Relaxed structures: P-3m1 BaMg2As2(0001) on Pmn21 Cu2MgSiSe4(010)

6 cells of BaMg2As2(0001) on 2 of Cu2MgSiSe4(010), with [1-100] along [100]; the film is strained by +2.3% and −3.1% in the plane and +0.4% along its normal. The learned potential PET-MAD placed the film on the substrate, for up to three pairs of terminations. DFT then relaxed up to 6 Å on each side of the interface, with the rest of the substrate held and the rest of the film rigid, and the same atoms of each slab alone.

The interface (36 As, 18 Ba, 32 Cu, 52 Mg, 64 Se and 16 Si atoms), relaxed in r2SCAN+rVV10:
218
Lattice="0 7.916 0 -12.9898 0 0 0 0 64" pbc="T T F"
Se -12.236 1.826 7.675
Se -5.741 1.826 7.675
Se -12.236 6.089 7.676
Se -5.741 6.089 7.676
Cu -10.071 1.979 8.494
Cu -3.576 1.979 8.494
Cu -10.074 5.93 8.498
Cu -3.579 5.93 8.498
Se -8.787 7.913 8.644
Se -2.292 7.913 8.644
Si -12.964 0 8.835
Si -6.469 0 8.835
Mg -12.835 3.958 9.013
Mg -6.34 3.958 9.013
Se -8.974 3.956 9.12
Se -2.479 3.956 9.12
Se -12.277 0.002 11.043
Se -5.782 0.002 11.043
Mg -9.687 7.915 11.069
Mg -3.192 7.915 11.069
Si -9.695 3.958 11.293
Si -3.2 3.958 11.293
Se -11.981 3.958 11.425
Se -5.486 3.958 11.425
Cu -6.499 1.954 12.241
Cu -0.004 1.954 12.241
Cu -6.499 5.962 12.241
Cu -0.004 5.962 12.241
Se -8.885 2.12 12.378
Se -2.39 2.12 12.378
Se -8.885 5.796 12.378
Se -2.39 5.796 12.378
Se -12.132 1.838 14.512
Se -5.637 1.838 14.512
Se -12.132 6.078 14.512
Se -5.637 6.078 14.512
Cu -9.746 2.004 14.649
Cu -3.251 2.004 14.649
Cu -9.746 5.912 14.649
Cu -3.251 5.912 14.649
Se -8.732 0 15.5
Se -2.237 0 15.5
Si -12.933 0 15.63
Si -6.438 0 15.63
Mg -12.912 3.958 15.783
Se -8.998 3.958 15.838
Mg -6.417 3.958 15.783
Se -2.503 3.958 15.838
Se -12.245 0 17.815
Se -5.75 0 17.815
Mg -9.665 0 17.87
Mg -3.17 0 17.87
Si -9.686 3.958 18.023
Si -3.191 3.958 18.023
Se -11.98 3.958 18.153
Se -5.485 3.958 18.153
Cu -6.499 1.954 19.003
Cu -0.004 1.954 19.003
Cu -6.499 5.962 19.003
Cu -0.004 5.962 19.003
Se -8.885 2.12 19.14
Se -2.39 2.12 19.14
Se -8.885 5.796 19.14
Se -2.39 5.796 19.14
Se -12.132 1.838 21.275
Se -5.637 1.838 21.275
Se -12.132 6.078 21.275
Se -5.637 6.078 21.275
Cu -9.746 2.004 21.412
Cu -3.251 2.004 21.412
Cu -9.746 5.912 21.412
Cu -3.251 5.912 21.412
Se -8.732 0 22.262
Se -2.237 0 22.262
Si -12.933 0 22.393
Si -6.438 0 22.393
Mg -12.912 3.958 22.545
Mg -6.417 3.958 22.545
Se -8.998 3.958 22.6
Se -2.503 3.958 22.6
Se -12.245 0 24.578
Mg -9.665 0 24.632
Se -5.75 0 24.578
Mg -3.17 0 24.632
Si -9.686 3.958 24.785
Si -3.191 3.958 24.785
Se -11.98 3.958 24.915
Se -5.485 3.958 24.915
Cu -6.499 1.954 25.766
Cu -0.004 1.954 25.766
Cu -6.499 5.962 25.766
Cu -0.004 5.962 25.766
Se -8.885 2.12 25.903
Se -2.39 2.12 25.903
Se -8.885 5.796 25.903
Se -2.39 5.796 25.903
Se -12.11 1.831 28.021
Se -5.663 1.879 28.043
Se -12.118 6.068 28.02
Se -5.638 6.088 28.029
Cu -9.726 2.038 28.182
Cu -3.277 1.965 28.155
Cu -9.74 5.923 28.168
Cu -3.251 5.884 28.175
Se -8.739 0.013 29.009
Se -2.211 7.895 28.964
Si -6.452 0.017 29.121
Mg -0.05 3.951 29.199
Si -12.909 7.908 29.153
Se -8.926 3.993 29.315
Se -2.613 3.914 29.389
Mg -6.332 4.007 29.447
Se -12.303 0.023 31.347
Se -5.55 7.887 31.25
Mg -2.955 0.138 31.385
Mg -9.74 7.839 31.37
Se -11.895 3.621 31.504
Si -9.605 3.99 31.494
Si -3.222 3.941 31.626
Cu -12.947 5.716 31.824
Se -5.481 4.223 31.882
Cu -6.409 2.091 31.963
Se -8.737 2.071 32.454
Se -2.234 5.827 32.519
Se -8.955 5.784 32.693
Se -2.374 2.186 32.792
Cu -6.299 0.056 33.449
Cu -12.55 4.01 33.667
Mg -3.884 1.714 35.046
Mg -8.467 1.727 35.119
Mg -6.197 5.378 35.12
Mg -10.36 5.589 35.08
Mg -12.701 1.483 35.205
Mg -1.957 5.59 35.166
As -6.185 0.254 35.668
As -10.512 0.243 35.869
As -12.674 4.225 35.876
As -1.867 0.24 35.965
As -4.032 4.213 35.996
As -8.336 4.205 36.083
Ba -6.171 2.861 38.05
Ba -12.668 6.837 38.044
Ba -8.363 6.819 38.036
Ba -4.024 6.813 38.033
Ba -10.5 2.845 38.063
Ba -1.879 2.851 38.063
As -12.679 1.516 40.164
As -8.349 1.516 40.164
As -4.019 1.516 40.164
As -10.514 5.474 40.164
As -6.184 5.474 40.164
As -1.854 5.474 40.164
Mg -10.514 0.174 40.967
Mg -6.184 0.174 40.967
Mg -1.854 0.174 40.967
Mg -12.679 4.132 40.967
Mg -8.349 4.132 40.967
Mg -4.019 4.132 40.967
Mg -12.679 1.537 42.864
Mg -8.349 1.537 42.864
Mg -4.019 1.537 42.864
Mg -10.514 5.495 42.864
Mg -6.184 5.495 42.864
Mg -1.854 5.495 42.864
As -10.514 0.194 43.666
As -6.184 0.194 43.666
As -1.854 0.194 43.666
As -12.679 4.152 43.666
As -8.349 4.152 43.666
As -4.019 4.152 43.666
Ba -10.514 2.834 45.796
Ba -6.184 2.834 45.796
Ba -1.854 2.834 45.796
Ba -12.679 6.792 45.796
Ba -8.349 6.792 45.796
Ba -4.019 6.792 45.796
As -12.679 1.516 47.926
As -8.349 1.516 47.926
As -4.019 1.516 47.926
As -10.514 5.474 47.926
As -6.184 5.474 47.926
As -1.854 5.474 47.926
Mg -10.514 0.174 48.728
Mg -6.184 0.174 48.728
Mg -1.854 0.174 48.728
Mg -12.679 4.132 48.728
Mg -8.349 4.132 48.728
Mg -4.019 4.132 48.728
Mg -12.679 1.537 50.625
Mg -8.349 1.537 50.625
Mg -4.019 1.537 50.625
Mg -10.514 5.495 50.625
Mg -6.184 5.495 50.625
Mg -1.854 5.495 50.625
As -10.514 0.194 51.427
As -6.184 0.194 51.427
As -1.854 0.194 51.427
As -12.679 4.152 51.427
As -8.349 4.152 51.427
As -4.019 4.152 51.427
Ba -10.513 2.823 53.544
Ba -6.183 2.823 53.544
Ba -1.853 2.823 53.544
Ba -12.678 6.781 53.544
Ba -8.348 6.781 53.544
Ba -4.018 6.781 53.544
As -12.682 1.5 55.749
As -8.352 1.5 55.749
As -4.022 1.5 55.749
As -10.517 5.458 55.749
As -6.187 5.458 55.749
As -1.857 5.458 55.749
Mg -10.519 0.153 56.337
Mg -6.189 0.153 56.337
Mg -1.859 0.153 56.337
Mg -12.684 4.111 56.337
Mg -8.354 4.111 56.337
Mg -4.024 4.111 56.337

The strained slab of P-3m1 BaMg2As2(0001) alone (36 As, 18 Ba and 36 Mg atoms), relaxed in r2SCAN+rVV10:
90
Lattice="0 7.916 0 -12.9898 0 0 0 0 34.56" pbc="T T F"
Mg -12.685 1.572 6.743
Mg -8.354 1.571 6.743
Mg -4.024 1.571 6.743
Mg -10.519 5.529 6.741
Mg -6.189 5.529 6.743
Mg -1.861 5.529 6.742
As -10.52 0.221 7.333
As -6.189 0.221 7.334
As -1.858 0.221 7.334
As -12.684 4.179 7.332
As -8.354 4.179 7.334
As -4.023 4.179 7.333
Ba -10.518 2.864 9.534
Ba -6.188 2.862 9.533
Ba -1.858 2.866 9.535
Ba -12.682 6.822 9.531
Ba -8.353 6.821 9.534
Ba -4.023 6.821 9.535
As -12.68 1.522 11.646
As -8.35 1.522 11.646
As -4.02 1.522 11.646
As -10.514 5.48 11.646
As -6.185 5.48 11.646
As -1.855 5.48 11.646
Mg -10.515 0.18 12.448
Mg -6.185 0.18 12.448
Mg -1.855 0.18 12.448
Mg -12.68 4.138 12.448
Mg -8.35 4.138 12.448
Mg -4.02 4.138 12.448
Mg -12.68 1.543 14.346
Mg -8.35 1.543 14.346
Mg -4.02 1.543 14.346
Mg -10.515 5.501 14.346
Mg -6.185 5.501 14.346
Mg -1.855 5.501 14.346
As -10.515 0.2 15.147
As -6.185 0.2 15.147
As -1.855 0.2 15.147
As -12.68 4.158 15.147
As -8.35 4.158 15.147
As -4.02 4.158 15.147
Ba -10.515 2.84 17.277
Ba -6.185 2.84 17.277
Ba -1.855 2.84 17.277
Ba -12.68 6.798 17.277
Ba -8.35 6.798 17.277
Ba -4.02 6.798 17.277
As -12.68 1.522 19.407
As -8.35 1.522 19.407
As -4.02 1.522 19.407
As -10.514 5.48 19.407
As -6.185 5.48 19.407
As -1.855 5.48 19.407
Mg -10.515 0.18 20.209
Mg -6.185 0.18 20.209
Mg -1.855 0.18 20.209
Mg -12.68 4.138 20.209
Mg -8.35 4.138 20.209
Mg -4.02 4.138 20.209
Mg -12.68 1.543 22.107
Mg -8.35 1.543 22.107
Mg -4.02 1.543 22.107
Mg -10.515 5.501 22.107
Mg -6.185 5.501 22.107
Mg -1.855 5.501 22.107
As -10.515 0.2 22.909
As -6.185 0.2 22.909
As -1.855 0.2 22.909
As -12.68 4.158 22.909
As -8.35 4.158 22.909
As -4.02 4.158 22.909
Ba -10.514 2.829 25.026
Ba -6.184 2.829 25.026
Ba -1.854 2.829 25.026
Ba -12.679 6.787 25.026
Ba -8.349 6.787 25.026
Ba -4.019 6.787 25.026
As -12.683 1.506 27.231
As -8.353 1.506 27.231
As -4.023 1.506 27.231
As -10.518 5.464 27.231
As -6.188 5.464 27.231
As -1.858 5.464 27.231
Mg -10.519 0.159 27.819
Mg -6.189 0.159 27.819
Mg -1.859 0.159 27.819
Mg -12.684 4.117 27.819
Mg -8.354 4.117 27.819
Mg -4.024 4.117 27.819
